Relaxed crystal structures

Ra2PoO4 (I4/mmm), relaxed in r2SCAN:
{"group": "I4/mmm", "cell": {"a": 4.442, "c": 13.953}, "sites": [["Ra", "4e", 0, 0, 0.3528], ["Po", "2a", 0, 0, 0], ["O", "4c", 0, 0.5, 0], ["O", "4e", 0, 0, 0.1626]]}

Ba2CeO4 (I4/mmm), relaxed in r2SCAN:
{"group": "I4/mmm", "cell": {"a": 4.444, "c": 13.484}, "sites": [["Ba", "4e", 0, 0, 0.353], ["Ce", "2a", 0, 0, 0], ["O", "4c", 0, 0.5, 0], ["O", "4e", 0, 0, 0.1666]]}
